Crystal record: TaTiRu3 (Cmcm)

TaTiRu3 was derived from Ta2Ru3 (I4/mmm; itself a constructed crystal) by replacing 50% of the Ta by Nb in an ordered pattern, then replacing Nb by Ti.

How was it computed?
r2SCAN: meta-GGA DFT (our DFT code), gave the structure
PBEsol: plane-wave DFT (our DFT code), relaxed for itself
PET-MAD-S 1.6: machine-learned potential, relaxed for itself

Computing times, on virtual CPUs of a shared AMD EPYC server
Method | k-points | One run
r2SCAN (our DFT code) | 7×7×7 | 68 s on 1 CPU
PBEsol (our DFT code) | 7×7×7 | 47 s on 1 CPU
MS-PBEl (VASP) | 7×7×7 | not given
r2SCAN+SOC (our DFT code) | 7×7×7 | 3.7 min on 8 CPUs
PET-MAD-S 1.6 | n/a | under 1 s on 1 CPU
One run is the wall time to compute the 10-atom cell from scratch, at fixed geometry with those k-points, plus any analysis of its bands, orbitals and charges, which differs between methods.

The density of states is a broadened average over interpolated bands, and can be 20% or more from the value at the Fermi level itself.

Where are the atoms?
The crystal is orthorhombic (Cmcm). Its primitive cell in extended XYZ format, in Å:
10
Lattice="-3.0959 3.0959 0 -3.0957 -3.0957 0 1.5479 1.5479 7.8171" pbc="T T T"
Ru 0 0 0.001
Ru -1.548 1.548 7.816
Ru 0 0 2.984
Ru -3.096 0 2.978
Ru -1.548 1.548 4.833
Ru -1.548 -1.548 4.839
Ti 0 0 6.186
Ti -1.548 1.548 1.631
Ta -3.096 0 6.228
Ta -1.548 -1.548 1.589

What is known of its stability?
At 0 K, r2SCAN finds no imaginary vibration at the zone centre.

What does the calculation predict?
Property | Method and value
Formation energy (eV/atom) | r2SCAN gives −0.438, PBEsol gives −0.341, PET-MAD-S 1.6 gives −0.484
Volume per atom (Å³) | r2SCAN gives 14.98, PBEsol gives 14.73, PET-MAD-S 1.6 gives 15.02
Bulk modulus (GPa) | PBEsol gives 253, PET-MAD-S 1.6 gives 195
Density of states at E_F (states/eV per atom) | r2SCAN gives 0.41, PBEsol gives 0.49
Shear modulus (GPa) | PBEsol gives 103, PET-MAD-S 1.6 gives 102
Debye temperature from elasticity (K) | PBEsol gives 399, PET-MAD-S 1.6 gives 396

It has no band gap in r2SCAN, and the states at the Fermi level are mainly Ru d.